Relaxed surfaces of Ti2SnO6 (P321)

Miller indices refer to the conventional cell with roughly a = 8.6 Å, c = 4.5 Å. A slab's termination, or an adsorbate's site, needn't be the most stable one. Unless it was free, the lattice is the bulk crystal's, which may come from another functional.

A (10-10) slab (36 O, 6 Sn and 12 Ti atoms), relaxed in r2SCAN:
54
Lattice="4.5565 0 0 0 8.5835 0 0 0 29.0169" pbc="T T F"
O 1.085 7.382 7.362
O 1.62 1.578 7.456
O 1.296 4.34 7.571
Ti 2.11 0.035 8.314
Sn 0.221 5.881 8.279
Ti 2.129 3.003 8.481
O 3.373 1.396 9.121
O 3.574 4.345 9.092
O 3.282 7.118 9.053
O 1.222 8.429 9.917
O 1.067 2.837 10
O 1.119 5.666 10.081
Sn 4.512 1.198 10.771
Ti 4.474 4.242 10.758
Ti 2.356 6.913 10.804
O 3.468 2.859 11.567
O 3.497 5.666 11.646
O 3.35 8.383 11.652
O 1.241 1.414 12.423
O 1.052 4.294 12.43
O 1.264 7.142 12.429
Ti 2.22 2.972 13.066
Ti 2.286 8.575 13.285
Sn 0.026 5.812 13.458
O 3.333 1.472 13.927
O 3.302 4.272 14.093
O 3.342 7.236 14.224
O 1.214 2.944 14.793
O 1.255 8.563 14.924
O 1.223 5.764 15.09
Sn 4.531 1.52 15.559
Ti 2.271 4.283 15.732
Ti 2.336 7.264 15.951
O 3.504 0.002 16.587
O 3.293 2.85 16.588
O 3.316 5.706 16.594
O 1.06 1.374 17.371
O 1.206 4.091 17.365
O 1.089 7.151 17.45
Ti 2.2 2.621 18.213
Sn 0.045 5.49 18.246
Ti 0.083 8.534 18.259
O 3.437 1.375 18.936
O 3.489 7.129 19.017
O 3.335 4.137 19.1
O 0.983 0.053 19.925
O 1.183 5.688 19.896
O 1.274 2.826 19.964
Ti 2.427 7.295 20.536
Sn 4.335 1.589 20.738
Ti 2.447 4.327 20.703
O 3.261 0.048 21.445
O 2.937 5.869 21.561
O 3.472 3.09 21.655

A (21-31) slab (90 O, 15 Sn and 30 Ti atoms), relaxed in r2SCAN with the first 54 atoms held:
135
Lattice="9.7179 0 0 0.4821 12.5096 0 0 0 28.0363" pbc="T T F"
O 0.112 1.117 11.944
O 6.87 9.519 11.898
Ti 5.169 12.315 11.938
O 2.418 2.692 12.015
O 5.827 6.859 12.011
Ti 1.566 8.263 12.026
O 3.524 5.351 12.133
O 9.311 11.188 12.069
Ti 8.064 0.438 12.406
Sn 5.046 8.704 12.595
O 7.339 2.228 12.667
Ti 8.632 9.492 12.666
Ti 5.325 5.123 12.787
O 1.073 6.523 12.799
O 4.469 10.701 12.792
O 9.659 3.901 12.94
O 6.819 12.205 12.919
O 3.213 7.921 12.972
Sn 8.837 5.846 13.077
O 4.998 3.363 13.506
O 8.146 7.706 13.497
O 0.727 9.163 13.512
O 3.856 0.619 13.6
O 7.087 4.843 13.614
O 1.937 11.777 13.598
Ti 2.704 6.146 13.809
Sn 3.209 2.511 13.937
O 8.524 0.247 14.289
Ti 6.824 3.042 14.33
O 2.249 4.354 14.336
O 4.554 5.929 14.406
O 7.963 10.096 14.402
Ti 3.703 11.5 14.417
O 1.247 1.915 14.461
O 5.66 8.588 14.525
Ti 0.482 3.675 14.798
Sn 7.182 11.941 14.986
Ti 0.568 0.219 15.058
O 9.475 5.465 15.058
O 6.124 1.428 15.184
Ti 7.461 8.36 15.178
O 3.21 9.76 15.19
O 8.473 2.932 15.31
O 2.077 7.138 15.331
O 5.349 11.158 15.363
Sn 1.255 9.083 15.469
O 7.135 6.6 15.898
O 0.564 10.943 15.888
O 2.864 12.4 15.903
O 3.591 2.504 15.989
O 5.993 3.855 15.991
O 9.223 8.08 16.005
Ti 4.841 9.383 16.201
Sn 5.345 5.748 16.329
O 9.606 11.892 7.446
O 6.907 12.48 8.013
O 5.64 9.982 8.215
Ti 1.302 11.144 8.263
O 3.627 1.036 8.462
Sn 5.034 11.87 8.539
O 1.081 9.329 8.574
O 3.175 10.781 8.555
O 9.642 6.608 8.674
O 7.269 5.225 8.912
Ti 8.378 12.083 8.886
Sn 9.126 8.373 9.283
O 8.177 10.242 9.296
O 4.583 6.27 9.43
O 7.121 7.898 9.525
O 3.574 3.658 9.56
Ti 8.962 5.168 9.684
Ti 2.978 9.157 9.698
O 1.368 2.052 9.8
Ti 6.342 9.588 9.82
O 0.765 11.847 9.769
Ti 3.198 1.976 10.037
Ti 6.256 6.158 10.086
Sn 2.948 5.42 10.225
O 8.59 3.306 10.269
O 2.27 7.5 10.291
O 7.594 0.71 10.437
O 1.064 4.714 10.373
O 5.781 11.424 10.374
O 4.609 8.94 10.508
Sn 6.754 2.616 10.777
O 5.008 1.586 10.988
O 2.935 0.074 11.063
O 5.936 4.434 11.077
O 8.314 6.006 11.134
O 9.555 8.537 11.224
O 2.224 9.923 11.153
Ti 0.722 2.877 11.265
Sn 1.614 11.912 11.616
O 0.84 3.502 16.738
Ti 8.941 6.238 16.668
O 9.609 0.838 16.8
O 4.419 7.617 16.816
O 6.708 9.19 16.783
Ti 5.182 2.347 16.892
O 3.385 5.197 16.85
O 7.826 11.732 16.906
Ti 2.655 6.799 17.141
Sn 8.77 2.696 17.277
O 1.943 8.692 17.45
O 4.925 0.535 17.622
O 0.862 6.247 17.634
O 4.3 10.395 17.699
O 8.278 4.706 17.775
Ti 9.795 11.679 17.756
O 7.04 1.976 17.918
Ti 2.6 3.307 17.878
Sn 3.442 12.419 17.898
O 2.154 1.646 18.336
O 4.421 3.198 18.278
O 5.832 5.818 18.269
Ti 6.664 0.038 18.376
O 8.137 7.228 18.549
O 1.735 11.332 18.471
Sn 7.504 9.159 18.616
O 9.35 9.896 18.566
O 8.355 0.041 19.066
Ti 1.523 9.307 19.115
O 3.16 6.643 19.199
O 1.888 4.188 19.324
O 6.636 10.881 19.284
Ti 7.629 5.678 19.396
Ti 5.004 6.793 19.535
O 5.727 8.511 19.479
Ti 4.641 10.327 19.536
Sn 1.162 5.974 19.647
O 4.184 11.987 19.791
O 3.11 9.457 20.031
O 0.872 7.895 20.059
O 9.105 5.386 20.361
O 6.245 6.054 20.631

A (11-20) slab (54 O, 9 Sn and 18 Ti atoms), relaxed in r2SCAN with the first 36 atoms held:
81
Lattice="4.5565 0 0 0 14.867 0 0 0 27.5771" pbc="T T F"
O 3.339 3.442 11.53
Ti 2.278 5.17 11.517
Ti 2.278 9.697 11.517
O 1.218 11.425 11.53
O 1.251 1.646 11.642
O 1.068 6.659 11.644
O 3.488 8.208 11.644
O 3.305 13.221 11.642
Ti 2.278 0 11.889
Sn 0 2.673 12.959
O 1.218 4.295 13.008
O 3.339 10.572 13.008
Sn 0 12.194 12.959
O 3.488 0.854 13.114
O 3.305 5.779 13.066
O 1.251 9.088 13.066
O 1.068 14.013 13.114
Sn 0 7.434 13.297
Ti 0 0 14.502
O 1.068 1.629 14.457
O 3.305 3.3 14.507
Ti 2.244 4.956 14.502
Ti 2.313 9.911 14.502
O 1.251 11.567 14.507
O 3.488 13.238 14.457
O 1.218 6.58 14.677
O 3.339 8.287 14.677
Ti 2.278 2.263 15.809
O 1.218 3.992 15.822
O 3.339 10.875 15.822
Ti 2.278 12.604 15.809
O 3.488 0.775 15.935
O 3.305 5.788 15.933
O 1.251 9.079 15.933
O 1.068 14.092 15.935
Ti 2.278 7.434 16.181
O 3.259 5.994 7.345
O 1.297 8.873 7.345
Ti 2.278 7.434 7.933
O 3.311 3.169 8.646
O 1.245 11.698 8.646
Sn 4.289 4.832 8.737
Sn 0.268 10.035 8.737
O 1.139 1.492 8.769
O 0.969 6.489 8.845
O 3.587 8.378 8.845
O 3.418 13.375 8.769
Sn 0 0 9.295
Ti 2.19 2.462 9.979
Ti 2.366 12.405 9.979
O 1.207 4.177 10.114
O 3.349 10.69 10.114
O 3.356 5.947 10.152
O 1.201 8.92 10.152
Ti 0 7.434 10.302
O 3.274 0.931 10.428
O 1.283 13.936 10.428
Sn 0.016 4.873 17.18
Sn 4.54 9.994 17.18
O 3.364 3.203 17.322
O 1.192 11.664 17.322
O 1.342 1.62 17.414
O 1.101 6.619 17.441
O 3.456 8.248 17.441
O 3.215 13.247 17.414
Sn 0 0 17.607
O 1.116 4.073 18.661
O 3.44 10.794 18.661
Ti 2.529 2.436 18.776
O 3.499 5.828 18.752
O 1.057 9.039 18.752
Ti 2.027 12.431 18.776
O 3.526 0.996 19.002
O 1.03 13.871 19.002
Ti 0 7.434 19.164
Ti 2.132 5.099 19.737
Ti 2.425 9.768 19.737
O 2.843 3.524 20.295
O 1.065 6.497 20.317
O 3.492 8.37 20.317
O 1.713 11.343 20.295

A (01-11) slab (54 O, 9 Sn and 18 Ti atoms), relaxed in r2SCAN with the first 32 atoms held:
81
Lattice="8.5835 0 0 -4.2917 8.7189 0 0 0 26.267" pbc="T T F"
O -2.797 6.802 10.957
Sn 1.543 0.102 11.148
O 1.388 2.212 11.107
O 7.15 2.279 11.066
O 4.117 2.29 11.235
Ti 2.613 3.572 11.693
O 4.117 4.853 12.151
Sn 1.543 7.042 12.238
O -1.433 4.865 12.319
O 1.388 4.932 12.278
O 5.786 0.342 12.429
O -0.005 0.222 12.542
O 2.972 0.083 12.587
Ti 7.277 1.642 12.876
Ti 4.292 1.441 12.958
O 2.86 2.705 13.428
O 5.728 2.698 13.433
O 0.045 2.816 13.576
Ti 0 4.762 13.635
Sn 5.497 4.762 13.635
O 0.045 6.709 13.695
O -2.856 6.827 13.838
O 2.86 6.82 13.842
Ti 4.292 8.084 14.312
Ti -1.307 7.882 14.395
O 4.287 0.584 14.728
O 7.264 0.723 14.683
O 1.494 0.464 14.841
Sn 1.543 2.483 15.032
O 1.388 4.593 14.992
O -1.433 4.66 14.951
O 4.117 4.672 15.119
O 3.528 0.047 7.261
Ti 2.816 1.459 8.135
O 1.36 2.812 8.079
O 1.454 6.647 8.193
O 4.156 2.542 8.299
O 7.13 2.363 8.48
Sn 1.533 4.748 8.626
O -1.26 6.355 8.741
O 4.031 6.48 8.681
Ti -0.18 7.751 8.726
Ti 3.007 7.873 9.221
O 5.692 0.23 9.306
O 0.14 0.399 9.568
O 2.916 0.369 9.627
Ti -0.136 2.356 9.616
Sn 5.522 2.31 9.749
O 0.025 4.299 9.826
O 5.744 4.404 9.924
O 2.901 4.421 9.975
Ti 4.442 5.614 10.326
Ti -1.224 5.625 10.509
O 0.083 6.919 10.776
O 2.981 7.089 10.845
Ti 2.554 5.986 15.565
O 4.139 7.258 16.078
Sn 5.812 0.644 16.155
O -1.293 7.328 16.168
O 1.437 7.29 16.305
O 0.046 2.583 16.405
O 5.75 2.709 16.37
O 2.947 2.433 16.456
Ti -1.342 4.019 16.836
Ti 4.364 3.882 16.888
O 2.868 5.091 17.311
O 5.705 5.138 17.346
O 0.002 5.248 17.288
Sn -2.903 7.238 17.333
O 4.366 0.372 17.747
O 7.151 0.558 17.674
Ti 0.032 7.148 17.934
O 1.362 0.471 17.986
Ti -0.168 1.712 18.035
Ti 3.027 1.666 18.113
O -1.104 3.217 18.511
O 4.065 3.021 18.589
Sn 1.408 4.633 18.589
O -1.535 7.062 18.79
O 1.484 2.734 19.003
O 1.15 6.442 19.271

A (11-20) slab (54 O, 9 Sn and 18 Ti atoms), relaxed in r2SCAN with the first 27 atoms held:
81
Lattice="4.5565 0 0 0 14.867 0 0 0 26.5054" pbc="T T F"
Sn 0 2.673 11.642
Sn 0 12.194 11.642
O 1.218 4.295 11.691
O 3.305 5.779 11.749
O 1.251 9.088 11.749
O 3.339 10.572 11.691
O 3.488 0.854 11.797
O 1.068 14.013 11.797
Sn 0 7.434 11.98
O 1.068 1.629 13.14
O 3.488 13.238 13.14
Ti 0 0 13.185
O 3.305 3.3 13.19
Ti 2.244 4.956 13.185
Ti 2.313 9.911 13.185
O 1.251 11.567 13.19
O 1.218 6.58 13.36
O 3.339 8.287 13.36
Ti 2.278 2.263 14.492
O 1.218 3.992 14.505
O 3.339 10.875 14.505
Ti 2.278 12.604 14.492
O 3.488 0.775 14.618
O 3.305 5.788 14.616
O 1.251 9.079 14.616
O 1.068 14.092 14.618
Ti 2.278 7.434 14.864
O 3.272 3.075 7.302
O 1.285 11.792 7.302
O 1.138 1.465 7.413
O 0.583 6.17 7.355
O 3.973 8.697 7.355
O 3.418 13.402 7.413
Sn 0 0 7.946
Sn 4.244 4.545 8.058
Sn 0.312 10.322 8.058
Ti 0 7.434 8.528
Ti 2.199 2.349 8.662
Ti 2.358 12.518 8.662
O 3.176 6.021 8.89
O 1.38 8.846 8.89
O 1.334 4.026 8.975
O 3.223 10.841 8.975
O 3.301 0.887 9.145
O 1.256 13.98 9.145
O 3.465 3.511 10.077
O 1.091 11.356 10.077
O 1.25 1.632 10.325
Ti 2.189 5.241 10.288
O 0.965 6.599 10.291
O 3.592 8.268 10.291
Ti 2.367 9.626 10.288
O 3.306 13.235 10.325
Ti 2.278 0 10.637
Sn 4.508 4.773 15.837
Sn 0.049 10.094 15.837
O 3.27 3.172 16.028
O 1.287 11.695 16.028
O 1.268 1.628 16.075
O 1.13 6.523 16.149
O 3.426 8.344 16.149
O 3.289 13.239 16.075
Sn 0 0 16.209
O 3.513 5.889 17.328
O 1.043 8.978 17.328
O 1.028 4.061 17.389
O 3.528 10.806 17.389
O 3.416 0.903 17.643
O 1.141 13.964 17.643
Ti 2.243 2.56 17.663
Ti 2.313 12.307 17.663
Ti 0 7.434 17.767
Ti 2.098 5.266 18.283
Ti 2.459 9.601 18.283
Ti 2.278 0 18.75
O 2.927 3.787 18.896
O 1.63 11.08 18.896
O 1.416 1.567 19.028
O 1.079 6.589 18.992
O 3.477 8.278 18.992
O 3.14 13.3 19.028

A (21-30) slab (72 O, 12 Sn and 24 Ti atoms), relaxed in r2SCAN with the first 43 atoms held:
108
Lattice="4.5565 0 0 0 22.7097 0 0 0 25.6719" pbc="T T F"
Sn 0 16.805 10.734
O 3.488 0.014 10.775
O 3.305 7.576 10.824
Ti 2.278 9.239 10.756
O 3.305 15.136 10.819
O 1.218 13.668 11.042
O 1.218 5.791 11.053
O 1.251 21.092 11.14
Sn 0 12.066 11.301
Ti 2.278 4.091 11.367
Ti 2.313 19.465 11.449
O 3.488 2.654 11.773
O 3.488 10.309 11.798
O 3.339 17.903 11.927
O 1.068 1.132 12.066
O 1.068 8.632 12.12
O 1.218 16.228 12.25
Ti 2.278 22.356 12.223
Sn 0 6.816 12.311
Ti 2.244 14.599 12.385
O 3.339 20.661 12.562
O 3.339 5.233 12.666
O 3.305 12.974 12.703
O 1.251 3.786 13.004
O 1.068 11.323 12.969
O 1.251 18.919 13.011
Ti 0 9.733 13.322
Sn 0 2.205 13.543
O 3.305 0.537 13.629
O 3.488 8.125 13.585
O 3.305 15.687 13.633
Ti 2.278 17.35 13.565
O 1.218 13.902 13.863
O 1.218 21.778 13.852
O 1.251 6.493 13.95
Sn 0 20.177 14.11
Ti 2.278 12.202 14.177
Ti 2.313 4.866 14.258
O 3.488 10.765 14.583
O 3.488 18.419 14.607
O 3.339 3.304 14.737
O 1.068 9.243 14.875
O 1.068 16.743 14.93
O 1.265 17.586 7.297
O 1.281 2.537 7.42
O 1.013 10.183 7.428
O 3.372 14.88 7.857
Ti 0.016 16.294 7.915
O 3.308 22.438 7.936
O 3.369 7.19 7.964
Ti 2.29 1.186 8.232
O 1.191 5.532 8.19
Sn 4.514 8.738 8.224
O 1.397 12.98 8.24
O 1.023 20.261 8.174
Ti 1.927 18.763 8.549
Sn 0.264 3.87 8.594
Ti 1.951 11.334 8.613
O 3.562 17.394 8.908
O 3.567 2.274 9.026
O 3.212 9.896 9.119
Ti 2.323 6.435 9.335
Ti 2.458 14.156 9.289
O 1.042 15.7 9.27
O 1.039 0.459 9.367
Sn 4.457 21.407 9.363
O 1.259 8.069 9.515
O 3.358 12.506 9.685
O 3.33 4.814 9.786
O 3.224 19.865 9.76
O 1.175 3.087 10.217
O 1.136 10.789 10.175
O 1.197 18.376 10.201
Ti 4.527 1.569 10.592
Ti 2.254 7.764 14.922
Sn 0.005 14.999 15.037
Ti 2.182 0.095 15.135
O 1.145 1.631 15.088
O 3.338 6.093 15.299
O 3.384 13.372 15.485
O 3.41 21.193 15.489
O 1.202 4.373 15.911
O 1.365 11.856 15.899
O 1.086 19.495 15.873
O 3.276 1.198 16.348
O 3.275 8.678 16.379
Sn 0.106 10.321 16.436
O 3.505 16.241 16.356
Ti 0.109 17.961 16.372
Ti 2.23 2.847 16.591
O 1.152 14.491 16.627
O 1.258 7.035 16.657
O 1.312 22.005 16.653
Sn 4.366 5.544 16.915
Ti 2.619 20.482 16.97
Ti 2.573 12.934 17.075
O 3.395 18.939 17.362
O 3.373 3.883 17.49
Ti 2.162 15.743 17.461
Sn 0.02 0.43 17.604
O 3.556 11.517 17.572
O 1.076 17.204 17.74
Ti 2.283 8.027 17.764
O 1.164 1.999 17.904
O 1.136 9.444 17.954
O 3.487 21.648 18.248
O 3.521 6.714 18.32
O 2.894 14.277 18.32
